Relaxed structures: Ac2SH4

In Ac2SH4, every Ac atom was replaced by Y or La. Each began in the structure of Ac2SH4, and the atoms and the lattice relaxed within its symmetry.

Ac2SH4 (R-3m), relaxed in LDA (VASP):
{"group": "R-3m", "cell": {"a": 4.132, "c": 22.28}, "sites": [["Ac", "6c", 0, 0, 0.2465], ["H", "6c", 0, 0, 0.1347], ["H", "6c", 0, 0, 0.4313], ["S", "3a", 0, 0, 0]]}

Ac2SH4 (R-3m), relaxed in r2SCAN+SOC (our DFT code):
{"group": "R-3m", "cell": {"a": 4.194, "c": 22.895}, "sites": [["Ac", "6c", 0, 0, 0.246], ["H", "6c", 0, 0, 0.1359], ["H", "6c", 0, 0, 0.4302], ["S", "3a", 0, 0, 0]]}

Y2SH4 (R-3m), relaxed in PBEsol (our DFT code):
{"group": "R-3m", "cell": {"a": 3.679, "c": 20.529}, "sites": [["H", "6c", 0, 0, 0.1367], ["H", "6c", 0, 0, 0.433], ["S", "3a", 0, 0, 0], ["Y", "6c", 0, 0, 0.2442]]}

Y2SH4 (R-3m), relaxed in LDA (VASP):
{"group": "R-3m", "cell": {"a": 3.652, "c": 20.359}, "sites": [["H", "6c", 0, 0, 0.1366], ["H", "6c", 0, 0, 0.4332], ["S", "3a", 0, 0, 0], ["Y", "6c", 0, 0, 0.2443]]}

Y2SH4 (R-3m), relaxed in r2SCAN+SOC (our DFT code):
{"group": "R-3m", "cell": {"a": 3.718, "c": 20.881}, "sites": [["H", "6c", 0, 0, 0.1374], ["H", "6c", 0, 0, 0.4323], ["S", "3a", 0, 0, 0], ["Y", "6c", 0, 0, 0.2438]]}

Y2SH4 (R-3m), relaxed in TM (VASP):
{"group": "R-3m", "cell": {"a": 3.7, "c": 20.7}, "sites": [["H", "6c", 0, 0, 0.1368], ["H", "6c", 0, 0, 0.433], ["S", "3a", 0, 0, 0], ["Y", "6c", 0, 0, 0.2437]]}

La2SH4 (R-3m), relaxed in PBEsol (our DFT code):
{"group": "R-3m", "cell": {"a": 3.972, "c": 21.64}, "sites": [["H", "6c", 0, 0, 0.1349], ["H", "6c", 0, 0, 0.4319], ["La", "6c", 0, 0, 0.2462], ["S", "3a", 0, 0, 0]]}

La2SH4 (R-3m), relaxed in LDA (VASP):
{"group": "R-3m", "cell": {"a": 3.948, "c": 21.466}, "sites": [["H", "6c", 0, 0, 0.1348], ["H", "6c", 0, 0, 0.4323], ["La", "6c", 0, 0, 0.2462], ["S", "3a", 0, 0, 0]]}

La2SH4 (R-3m), relaxed in r2SCAN+SOC (our DFT code):
{"group": "R-3m", "cell": {"a": 4.016, "c": 22.106}, "sites": [["H", "6c", 0, 0, 0.1359], ["H", "6c", 0, 0, 0.4311], ["La", "6c", 0, 0, 0.2457], ["S", "3a", 0, 0, 0]]}

La2SH4 (R-3m), relaxed in TM (VASP):
{"group": "R-3m", "cell": {"a": 3.995, "c": 21.857}, "sites": [["H", "6c", 0, 0, 0.1353], ["H", "6c", 0, 0, 0.4317], ["La", "6c", 0, 0, 0.2457], ["S", "3a", 0, 0, 0]]}

La2SH4 (R-3m), held on the lattice of Ac2SH4, relaxed in r2SCAN (our DFT code):
{"group": "R-3m", "cell": {"a": 4.199, "c": 22.914}, "sites": [["H", "6c", 0, 0, 0.1367], ["H", "6c", 0, 0, 0.4279], ["La", "6c", 0, 0, 0.2464], ["S", "3a", 0, 0, 0]]}

La2SH4 (R-3m), held on the lattice of Ac2SH4, relaxed in PBEsol (our DFT code):
{"group": "R-3m", "cell": {"a": 4.152, "c": 22.44}, "sites": [["H", "6c", 0, 0, 0.1355], ["H", "6c", 0, 0, 0.4278], ["La", "6c", 0, 0, 0.247], ["S", "3a", 0, 0, 0]]}

La2SH4 (R-3m), held on the lattice of Ac2SH4, relaxed in LDA (VASP):
{"group": "R-3m", "cell": {"a": 4.132, "c": 22.279}, "sites": [["H", "6c", 0, 0, 0.1354], ["H", "6c", 0, 0, 0.4278], ["La", "6c", 0, 0, 0.2471], ["S", "3a", 0, 0, 0]]}

La2SH4 (R-3m), held on the lattice of Ac2SH4, relaxed in r2SCAN+SOC (our DFT code):
{"group": "R-3m", "cell": {"a": 4.194, "c": 22.895}, "sites": [["H", "6c", 0, 0, 0.1366], ["H", "6c", 0, 0, 0.428], ["La", "6c", 0, 0, 0.2464], ["S", "3a", 0, 0, 0]]}

La2SH4 (R-3m), held on the lattice of Ac2SH4, relaxed in TM (VASP):
{"group": "R-3m", "cell": {"a": 4.171, "c": 22.623}, "sites": [["H", "6c", 0, 0, 0.1358], ["H", "6c", 0, 0, 0.4281], ["La", "6c", 0, 0, 0.2464], ["S", "3a", 0, 0, 0]]}
